Relaxed surfaces of La2SiBeLi4O8 (P-42m)

Miller indices refer to the conventional cell with roughly a = 5.1 Å, c = 6.5 Å. A slab's termination, or an adsorbate's site, needn't be the most stable one. Unless it was free, the lattice is the bulk crystal's, which may come from another functional.

A (101) slab (6 Be, 12 La, 24 Li, 48 O and 6 Si atoms), relaxed in r2SCAN with the first 36 atoms held:
96
Lattice="8.2605 0 0 0 10.272 0 0 0 27.7077" pbc="T T F"
La 7.601 0 11.843
La 3.47 2.568 11.843
La 7.601 5.136 11.843
La 3.47 7.704 11.843
O 5.852 1.585 12.478
O 1.741 4.184 12.532
O 5.852 6.721 12.478
O 1.741 9.32 12.532
Li 0.523 2.568 12.782
Li 0.523 7.704 12.782
Li 4.821 0 12.915
Li 4.821 5.136 12.915
O 3.191 0.952 13.684
O 7.378 3.551 13.689
O 3.191 6.089 13.684
O 7.378 8.687 13.689
Si 1.874 0 13.854
Be 6.004 2.568 13.854
Si 1.874 5.136 13.854
Be 6.004 7.704 13.854
O 0.556 0.952 14.024
O 4.63 3.551 14.018
O 0.556 6.089 14.024
O 4.63 8.687 14.018
Li 7.187 0 14.793
Li 7.187 5.136 14.793
Li 3.224 2.568 14.926
Li 3.224 7.704 14.926
O 6.156 1.585 15.23
O 2.007 4.184 15.176
O 6.156 6.721 15.23
O 2.007 9.32 15.176
La 4.407 0 15.865
La 0.277 2.568 15.865
La 4.407 5.136 15.865
La 0.277 7.704 15.865
O 0.58 9.612 7.586
La 2.513 8.43 7.92
La 7.162 8.211 8.208
O 4.609 4.342 8.313
O 4.848 9.248 8.386
Li 8.105 0.805 8.532
O 0.87 6.816 8.519
Li 2.799 4.971 8.627
Li 3.739 2.741 8.825
Li 7.977 5.2 8.911
O 6.532 0.72 9.508
O 6.36 6.114 9.487
Si 5.004 5.183 9.633
Si 5.072 10.26 9.674
O 3.866 1.075 9.838
O 2.325 3.553 9.771
O 3.711 6.164 9.945
O 7.949 3.655 10.043
O 2.193 8.679 9.975
Be 0.939 7.596 10.129
Be 1.009 2.912 10.216
O 7.817 8.43 10.314
Li 6.39 2.591 10.436
Li 2.211 0.156 10.563
Li 2.208 5.167 10.803
Li 6.231 7.633 10.922
O 5.181 4.187 10.96
O 5.144 9.34 11.049
O 1.087 1.612 11.106
O 1.17 6.615 11.328
O 2.577 1.479 16.38
O 2.661 6.748 16.601
O 6.864 4.204 16.659
O 6.827 9.323 16.748
Li 5.777 2.497 16.786
Li 1.539 0.031 16.905
Li 1.537 5.292 17.144
Li 5.618 7.727 17.271
O 4.191 3.294 17.394
Be 2.738 8.048 17.492
Be 2.809 2.46 17.579
O 1.555 3.543 17.733
O 4.059 8.791 17.664
O 0.037 1.028 17.763
O 8.142 6.211 17.87
O 1.423 8.689 17.937
Si 6.937 5.124 18.034
Si 7.004 0.047 18.075
O 5.648 0.978 18.22
O 5.476 5.856 18.2
Li 4.031 0.064 18.796
Li 0.008 7.877 18.883
Li 0.948 10.107 19.08
O 2.878 1.68 19.189
Li 3.903 5.941 19.176
O 7.16 4.112 19.321
O 7.399 9.478 19.395
La 4.846 3.075 19.5
La 1.235 3.294 19.788
O 3.168 4.476 20.122

A (101) slab (3 Be, 6 La, 12 Li, 24 O and 3 Si atoms), relaxed in r2SCAN with the first 19 atoms held:
48
Lattice="5.136 0 0 0 8.2605 0 0 0 27.458" pbc="T T F"
Li 2.568 6.418 11.593
O 0.952 5.2 11.843
O 3.551 1.088 11.897
La 2.568 3.47 12.532
La 0 7.601 12.532
O 0.952 1.741 13.221
O 3.551 5.852 13.167
Li 2.568 0.523 13.471
Li 0 4.821 13.604
O 4.184 3.191 14.373
O 1.585 7.378 14.379
Si 0 1.874 14.543
Be 2.568 6.004 14.543
O 4.184 0.556 14.713
O 1.585 4.63 14.708
Li 0 7.187 15.482
Li 2.568 3.224 15.615
O 0.952 2.007 15.865
O 3.551 6.156 15.919
O 3.477 3.458 7.762
O 0.745 0.089 7.946
La 5.119 2.337 8.368
La 2.425 7.137 8.548
O 1.074 5.011 9.206
O 3.53 0.772 9.297
Li 2.578 3.692 9.408
Li 5.05 7.955 9.625
O 4.185 6.383 10.376
O 1.602 2.357 10.477
Si 0.041 5.069 10.456
Be 2.544 1.02 10.593
O 4.21 3.754 10.66
O 1.554 7.875 10.769
Li 5.095 2.151 11.361
La 2.539 0.209 16.442
La 5.115 4.388 16.437
O 3.568 2.625 17.204
O 0.967 6.789 17.389
Li 2.564 5.529 17.781
Li 5.063 1.59 17.888
Be 2.284 2.697 18.086
O 1.525 4.029 18.197
Si 4.994 6.915 18.543
O 4.091 8.219 18.503
O 1.649 1.382 18.566
O 4.26 5.555 18.933
Li 0.35 4.302 19.495
Li 2.649 0.379 19.563

A (111) slab (8 Be, 16 La, 32 Li, 64 O and 8 Si atoms), relaxed in r2SCAN with the first 42 atoms held:
128
Lattice="7.2634 0 0 0 14.8386 0 0 0 28.3256" pbc="T T F"
Li 1.816 1.471 12.465
Li 5.448 1.471 12.465
Li 1.816 8.891 12.465
Li 5.448 8.891 12.465
O 3.632 0.796 12.574
O 0 8.215 12.574
O 1.391 5.835 12.833
O 5.873 5.835 12.833
O 2.241 13.255 12.833
O 5.022 13.255 12.833
Be 0 6.685 13.31
La 3.632 6.685 13.31
La 0 14.104 13.31
Be 3.632 14.104 13.31
O 3.632 4.012 13.354
O 0 11.432 13.354
O 0 3.553 14.172
Li 1.816 4.479 14.154
Li 5.448 4.479 14.154
O 3.632 10.973 14.172
Li 1.816 11.898 14.154
Li 5.448 11.898 14.154
O 1.347 1.279 14.44
O 5.916 1.279 14.44
O 2.285 8.698 14.44
O 4.979 8.698 14.44
Si 0 2.086 14.893
La 3.632 2.086 14.893
La 0 9.506 14.893
Si 3.632 9.506 14.893
O 0 6.853 14.999
O 3.632 14.273 14.999
Li 1.816 7.113 15.632
Li 5.448 7.113 15.632
Li 1.816 14.532 15.632
Li 5.448 14.532 15.632
O 3.632 6.437 15.741
O 0 13.857 15.741
O 2.241 4.058 16
O 5.022 4.058 16
O 1.391 11.477 16
O 5.873 11.477 16
O 3.632 14.517 7.771
Li 2.266 0.844 7.865
Li 4.998 0.844 7.865
O 2.246 12.255 8.022
O 5.017 12.255 8.022
O 1.464 5.188 8.077
O 5.799 5.188 8.077
Si 3.632 13.025 8.4
O 3.632 2.408 8.461
La 0 12.733 8.527
La 3.632 6.261 8.573
O 0 10.454 8.712
Li 2.099 10.496 8.657
Li 5.165 10.496 8.657
Li 1.981 3.361 8.759
Li 5.282 3.361 8.759
Si 0 4.974 8.759
O 0 3.395 9.262
O 1.345 0.204 9.564
O 5.919 0.204 9.564
O 3.632 10.036 9.617
O 2.276 7.693 9.746
O 4.987 7.693 9.746
La 0 8.559 10.029
O 3.632 13.198 10.082
Be 0 0.648 10.223
La 3.632 0.951 10.196
O 0 5.834 10.191
Be 3.632 8.567 10.261
O 3.632 5.308 10.944
Li 1.829 13.579 10.894
Li 5.434 13.579 10.894
Li 1.763 6.277 10.961
Li 5.501 6.277 10.961
O 0 12.714 10.995
O 2.28 3.023 11.318
O 4.983 3.023 11.318
O 1.34 10.41 11.368
O 5.923 10.41 11.368
La 0 3.907 11.649
La 3.632 11.232 11.551
Si 3.632 3.851 11.69
Si 0 11.236 11.724
O 0 1.093 11.781
O 3.632 8.57 11.937
Be 3.632 4.898 16.011
Be 0 12.293 16.089
La 3.632 12.359 16.416
O 0 2.224 16.535
La 0 4.985 16.47
O 3.632 9.651 16.541
Li 1.736 2.6 17.214
Li 5.528 2.6 17.214
Li 1.781 10.161 17.342
Li 5.482 10.161 17.342
O 3.632 1.786 17.356
O 1.36 6.98 17.524
O 5.904 6.98 17.524
O 0 9.271 17.456
O 2.308 14.354 17.793
O 4.955 14.354 17.793
Si 0 7.74 18.03
La 0 0.168 18.227
Si 3.632 0.373 18.246
La 3.632 7.747 18.205
O 3.632 11.962 18.768
O 0 4.787 18.876
O 0 12.203 18.969
Li 1.906 12.722 18.973
Li 5.358 12.722 18.973
O 1.405 2.563 19.14
O 5.858 2.563 19.14
Be 0 3.287 19.164
O 2.288 9.686 19.184
O 4.975 9.686 19.184
Be 3.632 10.491 19.174
La 3.632 3.429 19.257
Li 1.332 6.002 19.347
Li 5.931 6.002 19.347
O 3.632 5.673 19.361
O 0 7.654 19.647
O 3.632 0.822 19.817
La 0 10.178 19.815
O 0 0.249 20.329
Li 1.663 1.082 20.384
Li 5.601 1.082 20.384

A (110) slab (3 Be, 6 La, 12 Li, 24 O and 3 Si atoms), relaxed in r2SCAN with the first 22 atoms held:
48
Lattice="6.4697 0 0 0 7.2634 0 0 0 26.4914" pbc="T T F"
O 0.926 0 11.408
O 4.209 3.632 11.452
Li 1.724 1.816 11.877
Li 4.745 1.816 11.877
Li 1.724 5.448 11.877
Li 4.745 5.448 11.877
O 4.209 0 12.302
O 0.926 3.632 12.346
La 0 0 13.693
Be 3.235 0 13.693
O 2.261 1.391 13.693
O 5.543 2.285 13.693
Si 0 3.632 13.693
La 3.235 3.632 13.693
O 5.543 4.979 13.693
O 2.261 5.873 13.693
O 0.926 3.632 15.04
O 4.209 0 15.083
Li 1.724 1.816 15.508
Li 4.745 1.816 15.508
Li 1.724 5.448 15.508
Li 4.745 5.448 15.508
O 3.583 0 8.019
Li 2.063 1.277 8.136
Li 2.063 5.987 8.136
Li 4.578 1.735 8.349
Li 4.578 5.528 8.349
O 0.847 0 8.677
O 4.556 3.632 8.707
O 2.295 2.28 9.867
O 2.295 4.984 9.867
Si 6.452 0 10.033
Be 3.296 3.632 9.958
La 6.465 3.632 9.983
O 5.515 1.338 10.098
O 5.515 5.926 10.098
La 3.191 0 10.235
O 0.96 0 15.961
O 4.38 3.632 15.954
Be 3.138 3.632 16.878
O 2.353 2.33 17.157
O 2.353 4.933 17.157
Si 0.1 0 17.396
La 3.21 0 17.431
O 5.623 1.358 17.385
La 0.237 3.632 17.378
O 5.623 5.905 17.385
O 1.207 0 18.561

A (103) slab (6 Be, 12 La, 24 Li, 48 O and 6 Si atoms), relaxed in r2SCAN with the first 34 atoms held:
96
Lattice="5.136 0 0 0 16.7112 0 0 0 28.5731" pbc="T T F"
Be 2.568 6.125 12.314
Si 0 14.48 12.314
Li 2.568 9.077 12.713
O 1.585 7.409 12.832
O 4.184 15.717 12.8
Li 0 0.805 12.91
O 3.551 1.919 13.024
O 0.952 10.265 13.08
La 0 3.757 13.308
La 2.568 12.113 13.308
O 0.952 13.961 13.537
O 3.551 5.595 13.593
Li 0 6.71 13.707
O 1.585 0.105 13.785
O 4.184 8.508 13.817
Li 2.568 15.148 13.904
Be 2.568 1.389 14.303
Si 0 9.745 14.303
Li 2.568 4.342 14.701
O 1.585 2.673 14.82
O 4.184 10.982 14.788
Li 0 12.78 14.898
O 3.551 13.895 15.012
O 0.952 5.529 15.068
La 2.568 7.377 15.297
La 0 15.733 15.297
O 0.952 9.225 15.525
O 3.551 0.86 15.582
Li 0 1.974 15.695
O 4.184 3.773 15.806
O 1.585 12.081 15.774
Li 2.568 10.413 15.893
Si 0 5.009 16.291
Be 2.568 13.365 16.291
Li 2.931 12.335 7.757
O 4.54 11.723 8.244
O 2.233 13.904 8.329
Li 2.26 1.574 8.647
Li 0.438 10.373 8.687
Be 2.526 15.355 8.799
O 1.619 16.58 8.879
Li 4.95 0.015 9.144
O 1.071 3.086 9.098
La 0.126 13.562 9.201
O 3.978 1.571 9.631
La 2.379 5.033 9.565
O 0.923 6.653 9.611
O 3.771 15.383 9.742
Li 2.3 7.893 9.811
O 1.513 9.553 9.931
Si 5.1 2.6 10.199
Be 2.3 10.687 10.659
Li 2.625 13.706 10.657
O 4.235 3.874 10.799
Li 5.062 5.575 10.867
O 1.63 12.07 10.855
O 3.473 6.719 10.986
O 1.106 14.908 11.194
La 2.568 0.149 11.301
La 5.126 8.385 11.313
O 0.839 1.952 11.45
O 3.53 10.29 11.555
Li 5.08 11.477 11.566
Li 2.582 3.104 11.841
O 1.625 4.836 11.795
O 4.193 13.244 11.789
Li 2.593 16.329 16.703
O 4.193 6.253 16.754
O 1.633 14.608 16.821
Li 5.108 8.023 16.924
O 3.476 9.154 16.938
O 0.976 0.738 16.974
La 2.558 2.575 17.172
La 0.037 10.839 17.303
O 0.94 4.424 17.52
O 1.577 7.234 17.608
Li 5.108 14.096 17.626
O 4.174 15.838 17.845
Li 2.548 5.661 17.88
O 3.678 12.932 17.909
Be 2.476 8.507 18.219
Si 0.011 0.392 18.294
O 4.273 1.731 18.541
O 1.28 9.606 18.728
Li 4.849 3.39 18.964
O 3.621 4.685 19.039
O 0.815 12.765 19.129
La 5.039 6.359 19.249
La 2.251 14.788 19.228
O 3.621 7.964 19.325
Si 4.353 12.619 19.476
O 0.994 16.685 19.491
Li 2.089 11.028 19.614
O 3.972 11.086 19.739
Li 4.694 9.42 19.791
O 3.798 13.724 20.48
